Relaxed structures from a DFT study of SiH4 adsorbed on amorphous SiO2 with 4.1 Si-CH3 per nm²

They can include metastable forms and reference structures, such as a clean host or a free molecule. Learned potentials proposed many of the starting structures, and made any amorphous part.

A slab (C6H28O54Si30), relaxed in r2SCAN+rVV10 with the first 34 atoms held:
118
Lattice="12.0481 0 0 -0.1842 12.0409 0 0 0 28" pbc="T T F"
H 6.495 8.504 5
H 1.397 2.37 5.221
H 5.891 4.253 5.189
H 11.44 11.547 5.236
O 0.269 11.591 5.618
O 0.771 2.226 5.933
O 8.161 3.645 6.092
H 10.633 4.226 6.212
Si 6.606 3.958 6.436
Si 6.571 8.685 6.449
Si 0.771 0.764 6.654
O 7.192 10.182 6.744
H 2.94 4.14 6.884
Si 9.444 3.98 7.027
O 5.941 2.668 7.147
O 7.549 7.546 7.092
O 5.076 8.57 7.086
O 2.237 0.405 7.21
O 6.488 5.182 7.481
O 9.145 0.083 7.704
O 11.695 0.874 7.784
O 9.067 5.368 7.81
O 3.884 10.753 7.875
O 9.703 2.679 7.951
Si 7.654 6.183 7.968
Si 7.948 10.878 8
Si 3.326 0.06 8.346
Si 10.2 1.178 8.301
Si 4.285 9.267 8.312
O 8.806 9.659 8.647
O 2.967 8.441 8.835
O 6.863 11.426 9.101
O 5.329 9.28 9.562
O 2.308 11.819 9.685
Si 2.996 4.306 8.335
O 2.99 5.9 8.483
O 4.469 1.164 8.659
Si 5.356 2.518 8.666
O 4.364 3.743 8.986
O 1.774 3.633 9.167
O 7.33 6.455 9.527
Si 2.848 7.032 9.597
O 6.513 2.624 9.815
O 10.335 1.087 9.901
Si 9.222 9.485 10.204
O 1.419 6.822 10.34
O 10.703 10.046 10.436
O 11.707 3.275 10.585
O 4.144 7.032 10.587
Si 1.278 3.344 10.684
O 9.042 7.974 10.716
Si 7.105 11.456 10.711
O 9.018 3.141 10.823
Si 10.441 2.332 10.936
Si 4.98 8.4 10.918
Si 7.571 2.407 11.027
Si 7.704 7.088 10.964
Si 2.024 0.321 11.128
O 7.924 0.84 11.064
O 8.203 10.356 11.093
O 1.973 1.956 11.203
O 0.338 11.858 11.355
O 6.422 7.959 11.514
O 1.659 4.6 11.677
Si 11.458 10.609 11.746
O 5.885 11.224 11.745
Si 1.17 6.161 11.808
O 3.969 9.257 11.847
O 8.064 5.99 12.071
O 0.34 9.362 12.187
O 2.795 11.676 12.25
O 10.741 1.769 12.408
O 11.722 6.205 12.447
O 7.054 2.722 12.538
O 1.954 7.205 12.8
Si 3.383 10.315 12.932
O 10.413 11.191 12.86
H 10.405 4.317 13.173
H 4.015 2.783 13.3
H 8.928 3.445 13.291
Si 1.165 8.555 13.323
Si 5.998 11.189 13.407
Si 10.324 0.65 13.504
Si 8.571 5.84 13.624
H 7.11 9.07 13.691
H 8.317 10.342 13.715
O 8.763 0.969 13.847
C 9.483 4.241 13.752
O 6.216 0.669 13.934
Si 7.354 1.808 13.894
O 2.267 9.59 13.863
O 4.566 10.663 13.946
Si 11.323 6.656 14.005
O 9.729 6.958 14
C 7.315 10.082 14.042
H 1.709 2.768 14.063
O 0.058 8.051 14.384
Si 3.124 2.582 14.464
H 6.3 5.421 14.453
H 6.738 7.12 14.611
C 7.111 6.1 14.724
H 0.345 0.599 14.812
H 9.742 3.963 14.771
H 11.973 4.402 14.88
C 11.341 0.798 15.026
H 3.299 1.222 15.025
H 7.284 10.079 15.135
C 11.956 5.428 15.241
H 11.266 1.797 15.461
C 7.134 2.744 15.462
H 6.135 3.184 15.485
H 3.45 3.586 15.511
H 0.932 5.709 15.495
H 7.856 3.528 15.663
H 11.012 0.074 15.775
H 7.352 5.949 15.778
H 11.374 5.46 16.164
H 7.184 2.013 16.273

A slab (C6H28O54Si30), relaxed in r2SCAN+rVV10 with the first 34 atoms held:
118
Lattice="12.0481 0 0 -0.1842 12.0409 0 0 0 28" pbc="T T F"
H 6.495 8.504 5
H 1.397 2.37 5.221
H 5.891 4.253 5.189
H 11.44 11.547 5.236
O 0.269 11.591 5.618
O 0.771 2.226 5.933
O 8.161 3.645 6.092
H 10.633 4.226 6.212
Si 6.606 3.958 6.436
Si 6.571 8.685 6.449
Si 0.771 0.764 6.654
O 7.192 10.182 6.744
H 2.94 4.14 6.884
Si 9.444 3.98 7.027
O 5.941 2.668 7.147
O 7.549 7.546 7.092
O 5.076 8.57 7.086
O 2.237 0.405 7.21
O 6.488 5.182 7.481
O 9.145 0.083 7.704
O 11.695 0.874 7.784
O 9.067 5.368 7.81
O 3.884 10.753 7.875
O 9.703 2.679 7.951
Si 7.654 6.183 7.968
Si 7.948 10.878 8
Si 3.326 0.06 8.346
Si 10.2 1.178 8.301
Si 4.285 9.267 8.312
O 8.806 9.659 8.647
O 2.967 8.441 8.835
O 6.863 11.426 9.101
O 5.329 9.28 9.562
O 2.308 11.819 9.685
Si 2.996 4.307 8.334
O 2.994 5.901 8.48
O 4.47 1.164 8.659
Si 5.356 2.518 8.666
O 4.362 3.742 8.986
O 1.772 3.639 9.167
O 7.33 6.456 9.527
Si 2.85 7.031 9.595
O 6.512 2.624 9.815
O 10.335 1.087 9.901
Si 9.223 9.485 10.203
O 1.421 6.817 10.337
O 10.703 10.046 10.437
O 11.706 3.276 10.585
O 4.145 7.032 10.586
Si 1.277 3.344 10.683
O 9.043 7.974 10.716
Si 7.105 11.454 10.711
O 9.017 3.14 10.824
Si 10.441 2.333 10.935
Si 4.98 8.401 10.917
Si 7.571 2.407 11.027
Si 7.703 7.089 10.964
Si 2.024 0.321 11.128
O 7.922 0.839 11.065
O 8.205 10.356 11.093
O 1.972 1.956 11.197
O 0.339 11.857 11.357
O 6.422 7.961 11.514
O 1.659 4.598 11.68
Si 11.457 10.609 11.748
O 5.884 11.217 11.744
Si 1.171 6.16 11.806
O 3.966 9.257 11.844
O 8.063 5.991 12.071
O 0.336 9.361 12.191
O 2.794 11.677 12.252
O 10.741 1.768 12.407
O 11.721 6.206 12.44
O 7.053 2.723 12.538
O 1.954 7.205 12.798
Si 3.382 10.314 12.931
O 10.413 11.192 12.862
H 4.037 2.834 13.237
H 10.395 4.312 13.164
H 8.915 3.443 13.301
Si 1.164 8.553 13.324
Si 5.998 11.185 13.405
Si 10.322 0.651 13.505
Si 8.569 5.841 13.624
H 7.109 9.066 13.708
H 8.317 10.34 13.71
O 8.762 0.972 13.848
C 9.479 4.241 13.751
O 6.216 0.665 13.928
Si 7.35 1.807 13.893
O 2.266 9.589 13.862
O 4.566 10.659 13.945
H 1.742 2.693 14.024
Si 11.325 6.65 14.001
O 9.731 6.955 14
C 7.316 10.082 14.045
Si 3.166 2.722 14.429
O 0.06 8.044 14.385
H 6.304 5.413 14.467
H 6.728 7.117 14.601
C 7.11 6.102 14.725
H 0.34 0.607 14.821
H 9.746 3.97 14.77
H -0.057 4.393 14.84
C 11.335 0.806 15.029
H 7.29 10.093 15.138
H 3.484 1.492 15.193
C 11.961 5.411 15.223
H 3.381 3.904 15.305
H 11.257 1.806 15.46
C 7.126 2.741 15.461
H 6.119 3.164 15.49
H 0.932 5.698 15.492
H 7.834 3.54 15.654
H 11.004 0.085 15.78
H 7.357 5.967 15.78
H 11.369 5.417 16.142
H 7.194 2.015 16.275

A slab (C6H28O54Si30), relaxed in r2SCAN+rVV10 with the first 34 atoms held:
118
Lattice="12.0481 0 0 -0.1842 12.0409 0 0 0 28" pbc="T T F"
H 6.495 8.504 5
H 1.397 2.37 5.221
H 5.891 4.253 5.189
H 11.44 11.547 5.236
O 0.269 11.591 5.618
O 0.771 2.226 5.933
O 8.161 3.645 6.092
H 10.633 4.226 6.212
Si 6.606 3.958 6.436
Si 6.571 8.685 6.449
Si 0.771 0.764 6.654
O 7.192 10.182 6.744
H 2.94 4.14 6.884
Si 9.444 3.98 7.027
O 5.941 2.668 7.147
O 7.549 7.546 7.092
O 5.076 8.57 7.086
O 2.237 0.405 7.21
O 6.488 5.182 7.481
O 9.145 0.083 7.704
O 11.695 0.874 7.784
O 9.067 5.368 7.81
O 3.884 10.753 7.875
O 9.703 2.679 7.951
Si 7.654 6.183 7.968
Si 7.948 10.878 8
Si 3.326 0.06 8.346
Si 10.2 1.178 8.301
Si 4.285 9.267 8.312
O 8.806 9.659 8.647
O 2.967 8.441 8.835
O 6.863 11.426 9.101
O 5.329 9.28 9.562
O 2.308 11.819 9.685
Si 2.997 4.309 8.334
O 2.996 5.903 8.48
O 4.47 1.164 8.659
Si 5.356 2.518 8.666
O 4.362 3.742 8.986
O 1.77 3.642 9.164
O 7.329 6.457 9.526
Si 2.851 7.032 9.597
O 6.511 2.626 9.816
O 10.336 1.088 9.901
Si 9.223 9.486 10.204
O 1.423 6.813 10.342
O 10.703 10.046 10.436
O 11.705 3.28 10.584
O 4.145 7.033 10.588
Si 1.276 3.345 10.679
O 9.043 7.975 10.716
Si 7.105 11.457 10.711
O 9.018 3.142 10.82
Si 10.441 2.334 10.934
Si 4.981 8.402 10.918
Si 7.572 2.409 11.026
Si 7.704 7.088 10.963
Si 2.024 0.323 11.128
O 7.924 0.842 11.062
O 8.204 10.357 11.093
O 1.97 1.957 11.193
O 0.339 11.858 11.355
O 6.424 7.961 11.514
O 1.662 4.594 11.682
Si 11.46 10.608 11.745
O 5.886 11.226 11.746
Si 1.176 6.158 11.813
O 3.971 9.259 11.848
O 8.063 5.988 12.067
O 0.342 9.36 12.184
O 2.795 11.678 12.25
O 10.742 1.769 12.405
O 7.06 2.725 12.54
O 11.729 6.2 12.452
O 1.958 7.207 12.8
Si 3.383 10.317 12.931
O 10.417 11.19 12.861
H 4.083 2.88 13.134
H 10.41 4.324 13.156
H 8.938 3.445 13.285
Si 1.167 8.556 13.322
Si 5.997 11.195 13.408
Si 10.325 0.649 13.502
Si 8.574 5.839 13.619
C 9.494 4.244 13.741
H 7.098 9.073 13.711
H 8.313 10.339 13.709
O 8.764 0.964 13.841
O 6.215 0.676 13.934
Si 7.358 1.809 13.895
O 2.267 9.592 13.862
O 4.564 10.67 13.947
H 1.835 2.656 14.048
Si 11.321 6.658 14.006
O 9.727 6.963 13.991
C 7.312 10.088 14.047
Si 3.203 3.174 14.287
H 6.304 5.412 14.441
O 0.06 8.052 14.382
H 3.141 4.64 14.509
H 6.737 7.11 14.608
C 7.112 6.09 14.719
H 0.349 0.634 14.805
H 9.762 3.967 14.758
H -0.048 4.415 14.87
C 11.341 0.807 15.024
H 7.289 10.099 15.14
C 11.933 5.431 15.254
H 11.245 1.8 15.467
H 3.748 2.529 15.508
C 7.162 2.744 15.466
H 6.171 3.197 15.504
H 0.883 5.741 15.567
H 7.9 3.513 15.664
H 11.031 0.071 15.768
H 7.349 5.936 15.773
H 11.3 5.421 16.144
H 7.207 2.008 16.273

A slab (C6H28O54Si30), relaxed in r2SCAN+rVV10 with the first 34 atoms held:
118
Lattice="12.0481 0 0 -0.1842 12.0409 0 0 0 28" pbc="T T F"
H 6.495 8.504 5
H 1.397 2.37 5.221
H 5.891 4.253 5.189
H 11.44 11.547 5.236
O 0.269 11.591 5.618
O 0.771 2.226 5.933
O 8.161 3.645 6.092
H 10.633 4.226 6.212
Si 6.606 3.958 6.436
Si 6.571 8.685 6.449
Si 0.771 0.764 6.654
O 7.192 10.182 6.744
H 2.94 4.14 6.884
Si 9.444 3.98 7.027
O 5.941 2.668 7.147
O 7.549 7.546 7.092
O 5.076 8.57 7.086
O 2.237 0.405 7.21
O 6.488 5.182 7.481
O 9.145 0.083 7.704
O 11.695 0.874 7.784
O 9.067 5.368 7.81
O 3.884 10.753 7.875
O 9.703 2.679 7.951
Si 7.654 6.183 7.968
Si 7.948 10.878 8
Si 3.326 0.06 8.346
Si 10.2 1.178 8.301
Si 4.285 9.267 8.312
O 8.806 9.659 8.647
O 2.967 8.441 8.835
O 6.863 11.426 9.101
O 5.329 9.28 9.562
O 2.308 11.819 9.685
Si 2.996 4.307 8.335
O 2.991 5.901 8.482
O 4.469 1.164 8.659
Si 5.356 2.518 8.666
O 4.363 3.743 8.986
O 1.774 3.636 9.168
O 7.329 6.456 9.527
Si 2.849 7.032 9.596
O 6.513 2.624 9.814
O 10.335 1.087 9.901
Si 9.223 9.485 10.203
O 1.42 6.82 10.339
O 10.703 10.046 10.435
O 11.707 3.275 10.585
O 4.144 7.032 10.587
Si 1.278 3.344 10.684
O 9.042 7.974 10.716
Si 7.105 11.455 10.711
O 9.018 3.14 10.823
Si 10.441 2.332 10.936
Si 4.98 8.401 10.918
Si 7.572 2.407 11.026
Si 7.703 7.088 10.964
Si 2.024 0.322 11.127
O 7.923 0.84 11.064
O 8.204 10.356 11.093
O 1.973 1.956 11.201
O 0.338 11.859 11.354
O 6.422 7.96 11.514
O 1.658 4.599 11.679
Si 11.458 10.61 11.745
O 5.885 11.22 11.744
Si 1.17 6.161 11.808
O 3.967 9.258 11.846
O 8.063 5.989 12.07
O 0.341 9.363 12.185
O 2.793 11.677 12.251
O 10.741 1.768 12.408
O 11.72 6.207 12.443
O 7.054 2.723 12.537
O 1.953 7.206 12.8
Si 3.382 10.315 12.932
O 10.413 11.191 12.859
H 10.403 4.318 13.169
H 4.032 2.804 13.289
H 8.928 3.443 13.291
Si 1.164 8.556 13.323
Si 5.998 11.187 13.406
Si 10.322 0.649 13.504
Si 8.569 5.839 13.623
C 9.483 4.241 13.749
H 7.106 9.068 13.706
H 8.316 10.339 13.709
O 8.762 0.969 13.846
O 6.215 0.668 13.93
Si 7.352 1.808 13.892
O 2.266 9.59 13.863
O 4.566 10.662 13.945
Si 11.321 6.657 14.002
O 9.727 6.958 13.998
C 7.315 10.083 14.044
H 1.726 2.734 14.052
H 6.299 5.413 14.449
O 0.055 8.053 14.381
Si 3.146 2.613 14.459
H 6.729 7.114 14.601
C 7.106 6.096 14.72
H 0.341 0.604 14.816
H 9.746 3.966 14.769
H 11.974 4.403 14.866
C 11.335 0.796 15.029
H 3.37 1.282 15.07
H 7.29 10.091 15.137
C 11.955 5.426 15.234
H 11.253 1.792 15.469
C 7.132 2.744 15.459
H 6.131 3.178 15.486
H 3.436 3.665 15.469
H 0.929 5.71 15.493
H 7.849 3.532 15.657
H 11.008 0.067 15.773
H 7.345 5.952 15.775
H 11.369 5.451 16.156
H 7.189 2.014 16.272
